Relaxed structures: SiH on Bi2Te3

In the stack, the two sheets are strained by up to about 3% to share a cell.

The stack (Bi6H8Si8Te9), relaxed in r2SCAN+rVV10:
31
Lattice="7.6418 0 0 -3.8209 6.618 0 0 0 28.1066" pbc="T T F"
Te 0 0 7.017
Te 3.821 2.206 7.016
Te 0 4.412 7.017
Bi 2.548 -0.001 8.721
Bi -1.274 2.207 8.721
Bi 2.546 4.412 8.721
Te 1.271 2.206 10.778
Te -2.547 4.414 10.777
Te 1.274 6.617 10.778
Bi -0.001 0.001 12.833
Bi 3.821 2.206 12.835
Bi 0 4.411 12.833
Te 2.55 0.008 14.536
Te 6.363 2.206 14.543
Te 2.549 4.405 14.541
H 0.314 2.377 17.389
H 4.129 2.376 17.385
H -1.603 5.68 17.396
H 2.219 5.69 17.392
Si 0.313 2.376 18.882
Si 4.131 2.376 18.879
Si -1.6 5.682 18.887
Si 2.221 5.687 18.884
Si 0.311 0.17 19.622
Si 4.131 0.17 19.621
Si -1.599 3.477 19.621
Si 2.222 3.479 19.62
H 0.31 0.171 21.113
H 4.13 0.171 21.113
H -1.601 3.477 21.113
H 2.221 3.48 21.112
